Relaxed point defects in PrPdCd (P-62m)

Each is one defect in a periodic cell, named by the atoms that it adds and removes. Nearby atoms may have rearranged, and its site needn't be the most stable one. Unless it was free, the lattice is the bulk crystal's, which may come from another functional.

One interstitial H atom (Cd6HPd6Pr6), relaxed in r2SCAN with the lattice free:
19
Lattice="-3.8539 -6.6751 0 7.7078 0 0 0 0 8.2211" pbc="T T T"
Pd -3.806 -6.671 0.059
Pr -0.647 -6.62 0.059
Pr 2.278 -3.961 0.059
Pr -1.487 -2.758 0.059
Cd 1.987 -6.674 2.101
Cd -2.851 -5.012 2.101
Pd 3.902 -2.221 2.086
Cd 1.007 -1.653 2.101
Pd 0.048 -4.446 2.187
Pd -3.806 -6.671 4.169
H 0.048 -4.446 4.169
Pr 2.379 -3.957 4.169
Pr -1.541 -2.672 4.169
Pr 3.16 -0.034 4.169
Cd 1.987 -6.674 6.237
Cd -2.851 -5.012 6.237
Pd 0.048 -4.446 6.151
Cd 1.007 -1.653 6.237
Pd 3.902 -2.221 6.252
